Relaxed crystal structures

C5H11PN2F4 (P-1), relaxed in r2SCAN+rVV10:
{"group": "P-1", "cell": {"a": 7.147, "b": 7.329, "c": 8.393, "alpha": 75.88, "beta": 77.75, "gamma": 62.92}, "sites": [["C", "2i", 0.0632, 0.4501, 0.2526], ["C", "2i", 0.1027, 0.2019, 0.722], ["C", "2i", 0.2283, 0.659, 0.612], ["C", "2i", 0.2633, 0.6695, 0.1307], ["C", "2i", 0.2537, 0.3025, 0.6441], ["H", "2i", 0.0629, 0.1421, 0.6332], ["H", "2i", 0.1158, 0.8201, 0.607], ["H", "2i", 0.161, 0.0775, 0.8262], ["H", "2i", 0.2264, 0.7573, 0.0074], ["H", "2i", 0.2863, 0.7654, 0.1989], ["H", "2i", 0.3158, 0.6365, 0.4894], ["H", "2i", 0.3111, 0.2864, 0.5148], ["H", "2i", 0.3395, 0.6204, 0.6996], ["H", "2i", 0.4061, 0.5281, 0.1208], ["H", "2i", 0.3898, 0.2433, 0.7123], ["H", "2i", 0.4069, 0.0154, 0.1199], ["P", "2i", 0.262, 0.1984, 0.1774], ["N", "2i", 0.0875, 0.6248, 0.2186], ["N", "2i", 0.123, 0.5224, 0.6589], ["F", "2i", 0.0655, 0.1818, 0.1191], ["F", "2i", 0.2264, 0.0656, 0.3621], ["F", "2i", 0.2929, 0.3375, -0.0039], ["F", "2i", 0.454, 0.2193, 0.2409]]}

P3N3Br3F3 (Cmc21), relaxed in r2SCAN+rVV10:
{"group": "Cmc2_1", "cell": {"a": 12.304, "b": 9.885, "c": 7.771}, "sites": [["P", "4a", 0, 0.1591, 0], ["P", "8b", 0.112, 0.2985, 0.2485], ["N", "4a", 0, 0.346, 0.3283], ["N", "8b", 0.1098, 0.191, 0.0973], ["Br", "4a", 0, 0.2457, 0.7442], ["Br", "8b", 0.2127, 0.4693, 0.1812], ["F", "4a", 0, 0.0065, 0.9555], ["F", "8b", 0.1803, 0.2364, 0.3957]]}

Na3BP2 (P21/c), relaxed in HSE06+D3:
{"group": "P2_1/c", "cell": {"a": 6.799, "b": 9.08, "c": 9.012, "beta": 111.66}, "sites": [["Na", "4e", 0.2222, 0.0162, 0.388], ["Na", "4e", 0.2442, 0.0649, 0.9779], ["Na", "4e", 0.2613, 0.7151, 0.1791], ["B", "4e", 0.2231, 0.1754, 0.682], ["P", "4e", 0.0065, 0.7154, 0.3625], ["P", "4e", 0.4462, 0.0596, 0.73]]}

P4O7Se (P-1), relaxed in r2SCAN+rVV10:
{"group": "P-1", "cell": {"a": 6.68, "b": 7.15, "c": 8.168, "alpha": 93.58, "beta": 104.96, "gamma": 94.52}, "sites": [["P", "2i", 0.1312, 0.2738, 0.2675], ["P", "2i", 0.2047, 0.0227, 0.8601], ["P", "2i", 0.2369, 0.7527, 0.6021], ["P", "2i", 0.2796, 0.6438, 0.9461], ["O", "2i", -0.0086, 0.7088, 0.5763], ["O", "2i", 0.0342, 0.0504, 0.192], ["O", "2i", 0.0259, 0.6166, 0.8742], ["O", "2i", 0.2538, 0.2202, 0.922], ["O", "2i", 0.2767, 0.9674, 0.6921], ["O", "2i", 0.3095, 0.8795, 0.9882], ["O", "2i", 0.3381, 0.6363, 0.7586], ["Se", "2i", 0.3462, 0.7189, 0.3934]]}

(NH4)2(H3PO4)(SO4) (Pc), relaxed in r2SCAN+rVV10:
{"group": "Pc", "cell": {"a": 7.294, "b": 7.438, "c": 9.264, "beta": 127.01}, "sites": [["N", "2a", 0, 0.0747, 0], ["N", "2a", 0.1963, 0.4188, 0.4278], ["H", "2a", 0.103, 0.0668, 0.1399], ["H", "2a", 0.0928, 0.043, 0.9529], ["H", "2a", 0.1067, 0.451, 0.4773], ["H", "2a", 0.0953, 0.4431, 0.2904], ["H", "2a", 0.2407, 0.2848, 0.4459], ["H", "2a", 0.3406, 0.4963, 0.4904], ["H", "2a", 0.4947, 0.2896, 0.8198], ["H", "2a", 0.5734, 0.2492, 0.1915], ["H", "2a", 0.704, 0.153, 0.6083], ["H", "2a", 0.8705, 0.0175, 0.4482], ["H", "2a", 0.9352, 0.2027, 0.9639], ["P", "2a", 0.4614, 0.0722, 0.9614], ["S", "2a", 0.7326, 0.4227, 0.469], ["O", "2a", 0.2638, 0.0559, 0.3793], ["O", "2a", 0.4377, 0.233, 0.057], ["O", "2a", 0.4684, 0.1537, 0.8092], ["O", "2a", 0.51, 0.4913, 0.8297], ["O", "2a", 0.6983, 0.015, 0.6069], ["O", "2a", 0.7313, 0.3524, 0.6184], ["O", "2a", 0.7683, 0.27, 0.3838], ["O", "2a", 0.9236, 0.4473, 0.0435]]}

(NH4)2(H3PO4)(SO4) (P21), relaxed in r2SCAN+rVV10:
{"group": "P2_1", "cell": {"a": 7.284, "b": 7.55, "c": 8.817, "beta": 123.59}, "sites": [["P", "2a", 0.8104, 0.061, 0.9678], ["O", "2a", 0.6126, 0.9404, 0.8824], ["O", "2a", 0.7841, 0.2002, 0.0899], ["O", "2a", 0.7931, 0.1735, 0.8088], ["O", "2a", 0.0353, 0.9763, 0.0811], ["H", "2a", 0.9264, 0.2318, 0.2011], ["H", "2a", 0.8753, 0.2905, 0.8552], ["S", "2a", 0.1366, 0.4238, 0.4942], ["O", "2a", 0.921, 0.508, 0.3756], ["O", "2a", 0.1385, 0.3409, 0.658], ["O", "2a", 0.1709, 0.2801, 0.4016], ["O", "2a", 0.316, 0.5527, 0.5782], ["H", "2a", 0.1052, 0.209, 0.6381], ["N", "2a", 0.3729, 0.0811, 0.0355], ["H", "2a", 0.5028, 0.0506, 0.1644], ["H", "2a", 0.4034, 0.028, 0.9444], ["H", "2a", 0.2313, 1.0313, 1.0197], ["H", "2a", 0.3661, 0.2181, 1.0309], ["N", "2a", 0.6235, 0.4246, 0.4903], ["H", "2a", 0.5208, 0.463, 0.5297], ["H", "2a", 0.5387, 0.4325, 0.3482], ["H", "2a", 0.6739, 0.2971, 0.5303], ["H", "2a", 0.756, 0.5075, 0.5489]]}
